Relaxed point defects in La2Pt2O7 (Fd-3m)

Each is one defect in a periodic cell, named by the atoms that it adds and removes. Nearby atoms may have rearranged, and its site needn't be the most stable one. Unless it was free, the lattice is the bulk crystal's, which may come from another functional.

One O vacancy (La16O55Pt16, charge +2), relaxed in r2SCAN:
87
Lattice="0 10.5403 0 -10.5403 0 0 0 0 10.5403" pbc="T T T"
Pt -5.275 0.001 0.002
Pt -2.63 2.633 0.002
Pt -10.539 5.265 0.002
La -5.27 5.27 0.003
Pt -7.908 7.911 0.003
La -2.635 7.906 0.005
O -1.289 3.924 0.872
O -6.62 9.255 0.872
O -6.171 1.316 1.317
O -1.728 1.318 1.318
O -3.954 3.5 1.317
O -9.225 4.37 1.318
O -7.041 6.587 1.317
O -3.953 6.588 1.316
O -0.859 6.588 1.317
O -9.224 8.812 1.317
O -3.953 9.681 1.317
O -6.621 3.92 1.769
O -1.286 9.255 1.77
Pt -2.629 0.003 2.633
Pt -5.278 2.632 2.633
La -0.007 2.641 2.64
Pt -7.909 5.264 2.633
La -2.636 5.27 2.631
Pt -10.538 7.912 2.633
La -5.271 7.904 2.631
La -7.9 10.533 2.641
O -3.953 1.318 3.493
O -9.223 6.588 3.493
O -1.287 0.866 3.923
O -6.62 1.762 3.921
O -8.778 3.922 3.922
O -4.408 3.949 3.948
O -1.241 3.873 3.874
O -6.592 6.133 3.948
O -1.312 7.036 3.947
O -3.504 9.228 3.947
O -9.675 9.254 3.922
O -6.668 9.299 3.875
O -9.225 1.318 4.362
O -3.954 6.588 4.401
Pt -10.539 0.002 5.265
La -5.271 0.003 5.269
Pt -7.908 2.632 5.264
La -2.635 2.632 5.271
La -10.537 5.269 5.269
Pt -5.273 5.268 5.269
La -7.909 7.905 5.271
Pt -2.633 7.908 5.267
O -6.593 3.947 6.139
O -1.313 9.227 6.14
O -7.041 1.317 6.587
O -3.953 1.318 6.586
O -0.86 1.317 6.588
O -9.223 3.499 6.588
O -3.954 4.408 6.588
O -9.223 6.587 6.587
O -6.134 6.587 6.589
O -1.768 6.587 6.587
O -3.953 8.773 6.587
O -9.224 9.681 6.588
O -1.312 3.949 7.043
O -6.592 9.228 7.043
Pt -7.908 0.002 7.911
La -2.637 0.002 7.905
Pt -10.538 2.632 7.911
La -5.271 2.629 7.905
La -7.912 5.269 7.906
Pt -2.634 5.267 7.907
La -10.538 7.904 7.905
Pt -5.273 7.907 7.907
O -9.224 1.316 8.805
O -3.954 6.587 8.767
O -3.505 3.947 9.228
O -1.313 6.134 9.227
O -6.593 7.036 9.228
O -4.408 9.227 9.227
O -6.619 0.866 9.254
O -1.287 1.763 9.254
O -9.676 3.921 9.255
O -6.669 3.872 9.303
O -8.777 9.253 9.254
O -1.24 9.3 9.302
O -3.952 1.316 9.674
O -9.223 6.587 9.674
La -7.901 2.64 10.537
La -0.005 10.536 10.532

One La vacancy (La15O56Pt16, charge -3), loosely relaxed in r2SCAN:
87
Lattice="0 10.5403 0 -10.5403 0 0 0 0 10.5403" pbc="T T T"
La -2.501 8.039 0.084
O -1.361 3.997 0.847
O -6.542 9.179 0.847
O -9.233 1.309 1.304
O -6.157 1.306 1.302
O -3.981 3.516 1.331
O -9.234 4.384 1.302
O -7.025 6.559 1.33
O -3.935 6.604 1.305
O -1.897 1.411 1.408
O -0.839 6.545 1.359
O -9.129 8.643 1.406
O -3.994 9.701 1.36
O -6.606 3.934 1.75
O -1.406 9.133 1.904
La -0.082 2.509 2.505
La -8.034 10.458 2.503
Pt -5.306 2.628 2.625
Pt -7.912 5.234 2.625
La -2.635 5.273 2.633
La -5.267 7.903 2.632
Pt -2.665 0.001 2.665
Pt -10.538 7.874 2.664
O -3.981 1.332 3.505
O -9.208 6.558 3.505
O -6.608 1.745 3.929
O -8.794 3.932 3.929
O -4.431 3.949 3.946
O -1.31 3.942 3.936
O -6.591 6.109 3.946
O -6.6 9.228 3.937
O -1.36 0.844 3.994
O -1.331 7.028 3.98
O -9.697 9.179 3.993
O -3.514 9.209 3.98
O -9.234 1.305 4.374
O -3.948 6.592 4.423
Pt -7.912 2.628 5.23
La -5.269 0.003 5.266
Pt 0.001 -0.001 5.267
La -2.63 2.64 5.265
La -10.538 5.271 5.267
Pt -5.269 5.271 5.268
La -7.903 7.905 5.268
Pt -2.626 7.914 5.306
O -6.59 3.95 6.112
O -1.304 9.236 6.162
O -0.84 1.362 6.542
O -9.177 9.699 6.541
O -7.023 1.334 6.555
O -3.934 1.315 6.598
O -9.206 3.515 6.556
O -3.946 4.433 6.589
O -9.225 6.602 6.598
O -6.106 6.594 6.59
O -1.743 6.61 6.606
O -3.93 8.798 6.606
O -1.328 3.985 7.03
O -6.555 9.213 7.029
Pt -7.872 0.002 7.87
La -5.269 2.64 7.903
Pt 0.001 2.669 7.871
La -7.901 5.271 7.902
Pt -2.626 5.309 7.911
Pt -5.232 7.917 7.911
La -2.501 0.082 8.035
La -10.454 8.035 8.032
O -9.133 1.407 8.633
O -3.932 6.609 8.785
O -1.409 1.899 9.128
O -8.639 9.131 9.127
O -6.543 0.843 9.175
O -6.603 3.938 9.228
O -9.697 3.997 9.175
O -3.513 3.984 9.206
O -1.304 6.159 9.233
O -6.556 7.026 9.205
O -4.38 9.237 9.234
O -1.302 9.233 9.233
O -3.995 1.364 9.688
O -9.176 6.545 9.689
La -8.036 2.505 10.45
Pt -5.269 0.001 10.538
Pt -2.665 2.668 10.538
La -5.27 5.27 10.538
Pt 0.001 5.27 10.538
Pt -7.87 7.875 10.537

One La vacancy (La15O56Pt16, charge -2, atomic moments summing to 0.9 μB), loosely relaxed in r2SCAN:
87
Lattice="0 10.5403 0 -10.5403 0 0 0 0 10.5403" pbc="T T T"
Pt -5.268 0.002 -0.001
La -2.51 8.03 0.063
O -1.357 3.994 0.846
O -6.546 9.184 0.847
O -9.252 1.289 1.284
O -6.157 1.307 1.303
O -3.978 3.507 1.322
O -9.234 4.383 1.302
O -7.033 6.561 1.322
O -3.935 6.604 1.301
O -1.914 1.428 1.426
O -0.841 6.551 1.354
O -9.111 8.626 1.426
O -3.988 9.699 1.354
O -6.606 3.934 1.763
O -1.413 9.127 1.921
La -0.064 2.519 2.514
La -8.022 10.478 2.514
Pt -5.302 2.625 2.623
Pt -7.915 5.237 2.623
La -2.638 5.269 2.633
La -5.27 7.901 2.632
Pt -2.659 0.001 2.658
Pt -10.538 7.88 2.658
O -3.975 1.324 3.491
O -9.217 6.564 3.491
O -6.603 1.749 3.935
O -8.79 3.936 3.935
O -4.431 3.947 3.946
O -1.309 3.942 3.937
O -6.593 6.109 3.946
O -6.599 9.23 3.937
O -1.355 0.843 3.991
O -1.325 7.038 3.974
O -9.697 9.184 3.99
O -3.502 9.215 3.974
O -9.234 1.306 4.374
O -3.947 6.594 4.419
Pt -7.914 2.625 5.235
Pt -10.539 0.001 5.269
La -5.268 0 5.266
La -2.632 2.641 5.265
Pt -5.268 5.273 5.27
La 0.001 5.271 5.266
La -7.9 7.905 5.267
Pt -2.626 7.914 5.303
O -6.591 3.948 6.114
O -1.305 9.235 6.16
O -0.841 1.359 6.545
O -9.181 9.699 6.544
O -7.032 1.327 6.562
O -3.935 1.313 6.597
O -9.212 3.507 6.562
O -3.944 4.431 6.59
O -9.226 6.603 6.596
O -6.108 6.596 6.591
O -1.745 6.606 6.601
O -3.934 8.795 6.601
O -1.321 3.98 7.046
O -6.56 9.22 7.045
Pt -7.878 0.002 7.875
La -5.266 2.642 7.903
Pt -10.539 2.662 7.876
La -7.898 5.273 7.904
Pt -2.625 5.307 7.911
Pt -5.233 7.917 7.912
La -2.512 0.063 8.025
La -10.474 8.026 8.021
O -9.125 1.416 8.615
O -3.932 6.608 8.774
O -1.425 1.918 9.109
O -8.621 9.114 9.109
O -6.548 0.842 9.182
O -6.602 3.937 9.232
O -9.698 3.992 9.181
O -3.502 3.981 9.213
O -1.304 6.158 9.233
O -6.559 7.037 9.213
O -4.382 9.236 9.234
O -1.283 9.254 9.253
O -3.991 1.359 9.688
O -9.181 6.549 9.688
La -8.026 2.514 10.469
Pt -2.661 2.662 10.538
Pt -10.539 5.272 10.539
La -5.27 5.27 10.537
Pt -7.877 7.879 10.538

One Pt vacancy (La16O56Pt15, charge -4), loosely relaxed in r2SCAN:
87
Lattice="0 10.5403 0 -10.5403 0 0 0 0 10.5403" pbc="T T T"
La -10.538 0 0.002
Pt -5.269 0 0.001
Pt -2.631 2.631 0
Pt -10.539 5.271 0
La -5.272 5.269 -0.001
Pt -7.908 7.909 0
La -2.641 7.901 0.008
O -1.329 3.958 0.866
O -6.581 9.21 0.867
O -9.227 1.312 1.312
O -6.205 1.291 1.292
O -1.763 1.305 1.305
O -3.989 3.468 1.251
O -9.249 4.334 1.292
O -7.072 6.552 1.252
O -3.956 6.584 1.29
O -0.858 6.584 1.328
O -9.234 8.777 1.305
O -3.956 9.682 1.329
O -6.578 3.962 1.77
O -1.304 9.236 1.77
Pt -2.631 0 2.631
Pt -5.243 2.603 2.601
La -0.007 2.64 2.643
Pt -7.94 5.298 2.6
Pt 0.001 7.909 2.631
La -7.897 10.532 2.642
La -2.746 5.271 2.746
La -5.269 7.789 2.75
O -3.989 1.252 3.461
O -9.289 6.551 3.461
O -4.263 3.821 3.818
O -6.722 6.276 3.82
O -1.329 0.858 3.959
O -6.577 1.762 3.963
O -8.775 3.962 3.963
O -1.291 3.957 3.956
O -1.251 7.072 3.989
O -9.681 9.211 3.958
O -6.583 9.248 3.956
O -3.466 9.287 3.989
O -9.248 1.291 4.335
O -3.817 6.719 4.266
Pt -2.6 7.938 5.244
Pt -10.539 0 5.271
Pt -7.938 2.6 5.297
La -2.748 2.752 5.269
La -10.539 5.266 5.271
La -7.791 7.795 5.269
La -5.271 10.538 5.269
O -1.29 9.249 6.205
O -6.718 3.817 6.274
O -7.072 1.251 6.552
O -3.955 1.291 6.582
O -0.859 1.33 6.582
O -9.286 3.467 6.552
O -9.246 6.584 6.583
O -1.76 6.577 6.577
O -3.961 8.778 6.577
O -9.21 9.681 6.583
O -3.82 4.263 6.722
O -6.275 6.723 6.719
O -1.252 3.989 7.082
O -6.549 9.289 7.081
La -5.269 2.746 7.794
La -7.787 5.269 7.791
Pt -7.908 0 7.91
La -2.638 0.006 7.899
Pt -10.539 2.631 7.91
Pt -2.603 5.246 7.938
La -10.532 7.898 7.9
Pt -5.295 7.938 7.938
O -9.235 1.304 8.771
O -3.962 6.579 8.773
O -6.583 0.858 9.213
O -1.304 1.763 9.236
O -9.681 3.957 9.212
O -6.584 3.955 9.249
O -1.291 6.204 9.248
O -8.777 9.235 9.236
O -4.335 9.25 9.248
O -1.31 9.229 9.231
O -3.466 3.99 9.289
O -6.551 7.074 9.288
O -3.957 1.33 9.674
O -9.209 6.583 9.674
La -7.9 2.642 10.532

One Pt vacancy (La16O56Pt15, charge -3, atomic moments summing to 0.9 μB), loosely relaxed in r2SCAN:
87
Lattice="0 10.5403 0 -10.5403 0 0 0 0 10.5403" pbc="T T T"
La -10.538 0.001 0.002
Pt -5.269 -0.001 0
Pt -2.63 2.631 0
La -5.271 5.269 -0.001
Pt 0.001 5.27 0
Pt -7.908 7.91 0
La -2.638 7.903 0.009
O -1.327 3.955 0.867
O -6.584 9.213 0.867
O -9.226 1.314 1.314
O -6.196 1.295 1.297
O -1.766 1.304 1.304
O -3.991 3.465 1.251
O -9.245 4.344 1.298
O -7.074 6.549 1.252
O -3.955 6.583 1.286
O -0.857 6.587 1.325
O -9.235 8.773 1.304
O -3.953 9.682 1.325
O -6.575 3.965 1.79
O -1.304 9.236 1.778
Pt -2.63 -0.001 2.631
Pt -5.245 2.608 2.608
La -0.013 2.637 2.643
Pt -7.932 5.295 2.608
Pt 0 7.91 2.631
La -7.901 10.527 2.641
La -2.729 5.271 2.729
La -5.267 7.806 2.73
O -3.994 1.251 3.451
O -9.289 6.546 3.451
O -4.258 3.816 3.815
O -6.725 6.283 3.817
O -1.33 0.858 3.958
O -6.576 1.775 3.964
O -8.763 3.963 3.964
O -1.291 3.958 3.958
O -1.252 7.073 3.992
O -9.681 9.21 3.958
O -6.582 9.246 3.958
O -3.467 9.287 3.992
O -9.244 1.295 4.348
O -3.815 6.722 4.255
Pt -2.609 7.931 5.245
Pt 0.001 0 5.27
Pt -7.929 2.609 5.295
La -2.736 2.741 5.268
La 0.001 5.269 5.27
La -7.804 7.804 5.271
La -5.27 10.539 5.269
O -1.294 9.245 6.193
O -6.722 3.816 6.286
O -7.072 1.252 6.548
O -9.287 3.467 6.548
O -3.955 1.292 6.581
O -0.857 1.331 6.583
O -9.247 6.582 6.582
O -1.776 6.577 6.576
O -3.962 8.764 6.577
O -9.209 9.682 6.583
O -3.815 4.257 6.725
O -6.282 6.726 6.723
O -1.25 3.994 7.089
O -6.545 9.29 7.089
La -5.27 2.73 7.812
La -7.807 5.269 7.81
Pt -7.908 0 7.911
La -2.634 0.011 7.9
Pt -10.539 2.632 7.91
Pt -2.608 5.245 7.933
La -10.527 7.902 7.901
Pt -5.294 7.932 7.933
O -9.235 1.305 8.762
O -3.965 6.575 8.75
O -6.586 0.859 9.216
O -1.303 1.766 9.237
O -9.68 3.954 9.215
O -1.294 6.196 9.243
O -8.773 9.236 9.237
O -4.343 9.245 9.243
O -1.311 9.227 9.229
O -6.584 3.956 9.252
O -3.465 3.992 9.289
O -6.548 7.075 9.288
O -3.954 1.327 9.674
O -9.212 6.585 9.675
La -7.901 2.64 10.53

One interstitial La atom (La17O56Pt16, charge +3), loosely relaxed in r2SCAN:
89
Lattice="0 10.5403 0 -10.5403 0 0 0 0 10.5403" pbc="T T T"
Pt -2.646 2.653 0.011
Pt -7.886 7.894 0.011
O -1.292 3.965 0.808
O -6.573 9.246 0.808
O -0.736 6.764 1.139
O -3.774 9.803 1.138
O -6.13 1.22 1.334
O -9.2 1.34 1.324
O -1.754 1.36 1.316
O -9.319 4.409 1.333
O -3.906 6.634 1.271
O -9.18 8.785 1.317
O -4.017 3.489 1.384
O -7.053 6.521 1.384
O -1.234 9.306 1.766
O -6.824 3.716 1.924
La -2.162 5.463 2.438
La -5.073 8.378 2.44
Pt -2.573 0.038 2.618
La -5.275 5.267 2.64
Pt -10.502 7.966 2.618
Pt -5.329 2.445 2.692
La -0.025 2.573 2.664
Pt -8.096 5.21 2.693
La -7.968 10.514 2.663
O -3.972 1.22 3.495
O -9.32 6.568 3.495
O -1.356 3.998 3.906
O -1.295 7.097 3.938
O -6.544 9.181 3.907
O -3.443 9.248 3.941
O -1.335 0.857 3.99
O -6.643 1.645 4.005
O -8.894 3.896 4.006
O -9.683 9.204 3.991
O -4.562 3.716 4.189
O -6.827 5.977 4.191
O -9.242 1.297 4.434
O -4.019 6.523 4.418
Pt -7.944 2.595 5.307
La -2.629 2.647 5.258
La -0.026 5.24 5.331
La -7.895 7.908 5.261
Pt -2.646 7.894 5.252
La -5.302 10.513 5.331
Pt -0.011 10.528 5.286
Pt -5.33 5.21 5.461
O -1.335 9.204 6.117
O -6.643 3.895 6.258
O -1.756 6.587 6.544
O -3.952 8.784 6.546
O -7.072 1.297 6.605
O -3.959 1.337 6.564
O -0.855 1.317 6.586
O -9.242 3.468 6.604
O -9.202 6.578 6.565
O -9.222 9.685 6.587
O -3.972 4.408 6.685
O -6.131 6.567 6.686
O -1.336 3.915 7.049
O -6.625 9.203 7.049
La -2.6 0.043 7.863
La -5.299 2.572 7.93
Pt -0.011 2.619 7.915
La -7.967 5.238 7.929
Pt -2.574 5.286 7.868
La -10.495 7.938 7.86
Pt -5.254 7.966 7.869
Pt -7.92 10.528 7.915
O -3.777 6.763 8.644
O -9.222 1.317 8.757
O -1.234 6.14 9.138
O -4.4 9.306 9.138
O -6.625 0.857 9.24
O -1.335 1.79 9.241
O -9.682 3.914 9.239
O -3.443 3.968 9.202
O -6.575 7.096 9.2
O -8.75 9.205 9.241
O -1.261 9.276 9.169
O -6.543 3.996 9.26
O -3.952 1.361 9.659
O -9.179 6.588 9.66
La -5.079 5.464 10.069
La -2.544 7.994 10.449
La -10.495 0.045 10.508
Pt -5.252 0.037 10.477
La -7.894 2.645 10.534
Pt -10.502 5.286 10.476

One interstitial La atom (La17O56Pt16, charge +2, atomic moments summing to 0.9 μB), loosely relaxed in r2SCAN:
89
Lattice="0 10.5403 0 -10.5403 0 0 0 0 10.5403" pbc="T T T"
Pt -2.644 2.656 0.009
Pt -7.884 7.895 0.009
O -1.294 3.967 0.808
O -6.571 9.243 0.809
O -0.741 6.76 1.143
O -3.778 9.798 1.142
O -6.142 1.215 1.321
O -9.205 1.335 1.325
O -1.753 1.362 1.317
O -9.324 4.396 1.32
O -3.906 6.632 1.274
O -9.177 8.787 1.318
O -4.01 3.501 1.372
O -7.041 6.528 1.372
O -1.236 9.304 1.756
O -6.826 3.713 1.917
La -2.171 5.462 2.438
La -5.074 8.368 2.439
Pt -2.572 0.036 2.618
Pt -10.504 7.967 2.618
Pt -5.325 2.441 2.686
La -0.021 2.578 2.666
Pt -8.1 5.214 2.687
La -5.288 5.254 2.656
La -7.962 10.52 2.664
O -3.964 1.219 3.5
O -9.322 6.575 3.5
O -1.358 3.999 3.905
O -1.297 7.094 3.936
O -6.542 9.18 3.905
O -3.446 9.245 3.939
O -1.334 0.861 3.991
O -6.647 1.643 4.01
O -8.897 3.893 4.011
O -9.679 9.206 3.99
O -4.555 3.714 4.191
O -6.827 5.984 4.192
O -9.244 1.294 4.433
O -4.012 6.528 4.415
Pt -7.946 2.593 5.313
La -2.635 2.65 5.258
La -0.022 5.237 5.327
La -7.894 7.901 5.26
Pt -2.645 7.895 5.25
La -5.304 10.518 5.327
Pt -0.011 10.528 5.285
Pt -5.323 5.216 5.468
O -1.335 9.205 6.121
O -6.643 3.895 6.262
O -1.753 6.585 6.543
O -3.954 8.787 6.543
O -7.064 1.293 6.611
O -3.959 1.333 6.569
O -0.858 1.321 6.584
O -9.246 3.476 6.61
O -9.208 6.579 6.568
O -9.219 9.682 6.584
O -3.958 4.393 6.691
O -6.145 6.582 6.691
O -1.333 3.915 7.047
O -6.625 9.206 7.046
La -2.598 0.039 7.865
La -5.3 2.577 7.93
Pt -0.012 2.62 7.916
La -7.962 5.241 7.926
Pt -2.571 5.285 7.872
La -10.499 7.94 7.863
Pt -5.255 7.969 7.871
Pt -7.919 10.527 7.917
O -3.78 6.759 8.645
O -9.22 1.319 8.758
O -1.237 6.157 9.14
O -4.383 9.303 9.14
O -6.626 0.86 9.237
O -1.334 1.782 9.24
O -9.678 3.914 9.236
O -3.445 3.969 9.204
O -6.572 7.095 9.202
O -8.757 9.206 9.24
O -1.261 9.277 9.169
O -6.543 3.999 9.262
O -3.953 1.361 9.658
O -9.178 6.587 9.658
La -5.078 5.464 10.076
La -2.544 7.994 10.448
La -10.497 0.042 10.506
Pt -5.254 0.034 10.473
La -7.895 2.645 10.537
Pt -10.505 5.284 10.473

One interstitial Pt atom (La16O56Pt17, charge +4), loosely relaxed in r2SCAN:
89
Lattice="0 10.5403 0 -10.5403 0 0 0 0 10.5403" pbc="T T T"
O -1.318 3.953 0.834
O -6.586 9.221 0.834
O -6.084 1.253 1.241
O -3.888 3.46 1.25
O -9.287 4.455 1.242
O -9.203 1.339 1.33
O -1.757 1.315 1.31
O -3.971 6.567 1.33
O -0.869 6.588 1.312
O -7.081 6.652 1.251
O -9.225 8.784 1.311
O -3.952 9.67 1.312
O -1.32 9.22 1.746
O -6.595 3.944 1.902
Pt -5.066 2.436 2.428
Pt -8.107 5.474 2.426
La -0.063 2.602 2.594
La -2.572 5.305 2.595
Pt -0.031 7.938 2.614
La -5.233 7.965 2.595
La -7.937 10.479 2.591
Pt -2.603 10.509 2.614
O -3.881 1.253 3.446
O -9.286 6.661 3.445
O -1.314 0.833 3.946
O -6.587 1.891 3.944
O -8.651 3.956 3.945
O -1.317 3.954 3.947
O -1.318 7.068 3.947
O -9.707 9.228 3.945
O -6.589 9.221 3.947
O -3.473 9.221 3.946
Pt -6.595 3.947 3.956
O -4.542 3.939 3.952
O -6.589 5.999 3.963
O -9.287 1.253 4.449
O -3.887 6.649 4.441
La -2.565 2.603 5.301
La -0.063 5.309 5.297
Pt -2.604 7.937 5.282
La -7.943 7.973 5.305
La -5.233 10.477 5.295
Pt -0.033 10.508 5.282
Pt -8.114 2.427 5.476
Pt -5.069 5.474 5.465
O -6.591 3.953 6.011
O -1.318 9.223 6.165
O -7.087 1.254 6.648
O -3.97 1.337 6.562
O -0.873 1.312 6.588
O -9.288 3.453 6.648
O -3.882 4.457 6.648
O -9.203 6.568 6.564
O -1.757 6.59 6.585
O -6.085 6.66 6.649
O -3.951 8.783 6.585
O -9.23 9.668 6.588
O -1.313 3.955 7.069
O -6.585 9.228 7.068
Pt -0.033 2.617 7.933
Pt -2.602 5.286 7.933
Pt -5.255 7.939 7.933
La -0.009 7.911 7.91
Pt -7.923 10.508 7.932
La -2.626 10.529 7.912
La -5.231 2.605 7.964
La -7.936 5.307 7.965
O -9.229 1.312 8.773
O -3.952 6.589 8.769
O -6.585 0.833 9.214
O -1.318 1.737 9.218
O -9.707 3.954 9.214
O -6.587 3.952 9.218
O -3.473 3.955 9.221
O -1.319 6.155 9.221
O -6.586 7.068 9.221
O -8.802 9.222 9.219
O -4.384 9.22 9.221
O -1.32 9.218 9.223
O -3.951 1.315 9.658
O -9.225 6.589 9.658
La -7.939 2.598 10.466
Pt -2.604 2.619 10.504
La -5.237 5.304 10.472
Pt -0.031 5.284 10.503
Pt -7.922 7.936 10.506
La -2.628 7.911 10.529
Pt -5.255 10.509 10.503
La -0.009 10.532 10.529

One interstitial Pt atom (La16O56Pt17, charge +2), loosely relaxed in r2SCAN:
89
Lattice="0 10.5403 0 -10.5403 0 0 0 0 10.5403" pbc="T T T"
La -7.949 2.665 0.004
Pt -2.66 2.663 0.01
La -5.24 5.307 0.005
O -1.23 3.916 0.709
O -0.536 7.054 0.855
O -6.54 9.172 0.851
O -9.221 1.307 1.317
O -6.192 1.285 1.278
O -1.806 1.359 1.338
O -9.338 4.474 1.35
O -7.043 6.573 1.331
O -9.146 8.868 1.29
O -3.95 9.68 1.281
O -4.083 3.511 1.429
O -3.542 6.457 1.441
O -6.694 3.889 1.812
O -1.277 9.359 1.762
La -1.433 5.588 2.354
Pt -2.674 0.011 2.627
Pt -7.962 5.26 2.642
La -5.235 7.896 2.595
Pt -10.467 8.073 2.578
La -7.881 10.515 2.612
Pt -5.426 2.51 2.666
La -0.019 2.497 2.707
Pt -4.063 5.074 2.819
O -9.331 6.557 3.427
O -4.066 1.234 3.501
O -6.561 9.143 3.902
O -3.515 9.186 3.912
O -1.403 0.857 3.988
O -6.694 1.684 3.983
O -8.834 3.942 3.967
O -1.3 3.948 3.961
O -6.697 6.088 4.015
O -1.18 7.217 4.029
O -9.684 9.257 3.987
O -4.687 3.756 4.138
O -9.262 1.287 4.439
O -4.075 6.461 4.379
La -2.697 2.663 5.229
La -7.957 7.89 5.234
Pt -2.646 7.905 5.243
Pt -7.967 2.609 5.297
La -5.317 10.487 5.297
Pt -0.056 10.537 5.282
Pt -5.42 5.232 5.383
La -0.014 5.175 5.431
O -1.403 9.226 6.124
O -6.69 3.922 6.221
O -4.011 8.738 6.54
O -7.084 1.305 6.597
O -4.004 1.341 6.559
O -0.916 1.314 6.589
O -9.251 3.462 6.633
O -9.221 6.583 6.6
O -6.186 6.618 6.613
O -1.804 6.568 6.553
O -9.266 9.693 6.584
O -4.055 4.4 6.657
O -6.647 9.201 7.049
O -1.406 3.907 7.055
La -2.684 0.035 7.881
La -5.312 2.614 7.948
Pt -0.054 2.616 7.911
La -7.88 5.298 7.934
Pt -2.675 5.274 7.896
Pt -5.299 7.92 7.903
La -0.008 7.941 7.878
Pt -7.941 10.536 7.906
O -9.26 1.319 8.757
O -3.954 6.621 8.759
O -1.284 6.147 9.094
O -6.641 0.852 9.237
O -1.399 1.788 9.231
O -9.696 3.911 9.202
O -8.777 9.218 9.223
O -4.441 9.266 9.176
O -1.359 9.258 9.184
O -6.561 3.999 9.295
O -3.523 3.99 9.255
O -6.541 7.048 9.271
O -9.151 6.607 9.581
O -4.005 1.359 9.7
Pt -10.478 5.327 10.383
Pt -5.294 -0.001 10.524
La -0.009 0.02 10.505
Pt -7.885 7.914 10.528
La -2.696 7.98 10.458

One interstitial Pt atom (La16O56Pt17, charge +3, atomic moments summing to 0.9 μB), loosely relaxed in r2SCAN:
89
Lattice="0 10.5403 0 -10.5403 0 0 0 0 10.5403" pbc="T T T"
O -1.317 3.954 0.834
O -6.585 9.224 0.835
O -6.116 1.24 1.238
O -3.876 3.484 1.245
O -9.301 4.429 1.241
O -7.049 6.668 1.242
O -9.207 1.335 1.333
O -1.755 1.322 1.314
O -3.967 6.571 1.331
O -0.872 6.585 1.314
O -9.218 8.785 1.314
O -3.955 9.668 1.315
O -1.319 9.222 1.738
O -6.598 3.942 1.899
Pt -5.072 2.435 2.425
Pt -8.106 5.471 2.424
La -0.052 2.611 2.599
La -2.582 5.299 2.596
Pt -0.03 7.938 2.614
La -5.241 7.956 2.596
La -7.931 10.49 2.597
Pt -2.603 10.51 2.614
O -3.882 1.254 3.449
O -9.289 6.658 3.448
O -1.315 0.833 3.947
O -6.582 1.885 3.942
O -8.657 3.962 3.941
O -1.319 3.955 3.947
O -1.318 7.068 3.947
O -9.708 9.227 3.946
O -6.589 9.219 3.949
O -3.473 9.221 3.947
Pt -6.601 3.943 3.955
O -4.538 3.942 3.954
O -6.591 6.003 3.963
O -9.29 1.255 4.443
O -3.887 6.647 4.437
La -2.576 2.608 5.295
La -0.051 5.301 5.294
Pt -2.604 7.935 5.281
La -7.94 7.961 5.303
La -5.241 10.487 5.295
Pt -0.032 10.509 5.283
Pt -8.116 2.423 5.484
Pt -5.073 5.47 5.468
O -6.587 3.954 6.014
O -1.318 9.222 6.17
O -3.963 1.334 6.56
O -0.876 1.319 6.583
O -3.872 4.435 6.648
O -9.209 6.572 6.564
O -1.754 6.586 6.581
O -3.955 8.784 6.58
O -9.221 9.668 6.584
O -7.043 1.23 6.657
O -9.308 3.486 6.65
O -6.115 6.668 6.654
O -1.319 3.955 7.069
O -6.585 9.22 7.07
Pt -0.036 2.625 7.933
Pt -2.602 5.285 7.931
Pt -5.256 7.937 7.933
La -0.005 7.911 7.91
Pt -7.912 10.503 7.935
La -2.629 10.533 7.911
La -5.236 2.602 7.955
La -7.938 5.302 7.956
O -9.22 1.319 8.767
O -3.955 6.584 8.771
O -6.585 0.83 9.218
O -1.317 1.726 9.22
O -9.711 3.954 9.217
O -6.588 3.951 9.218
O -3.472 3.955 9.218
O -1.319 6.168 9.22
O -6.585 7.068 9.218
O -8.816 9.223 9.219
O -4.371 9.221 9.22
O -1.319 9.22 9.223
O -3.955 1.321 9.658
O -9.218 6.586 9.66
La -7.94 2.599 10.476
Pt -2.602 2.625 10.503
La -5.24 5.302 10.481
Pt -0.032 5.283 10.504
Pt -7.912 7.941 10.502
La -2.631 7.91 10.528
Pt -5.257 10.508 10.504
La -0.004 10.536 10.528
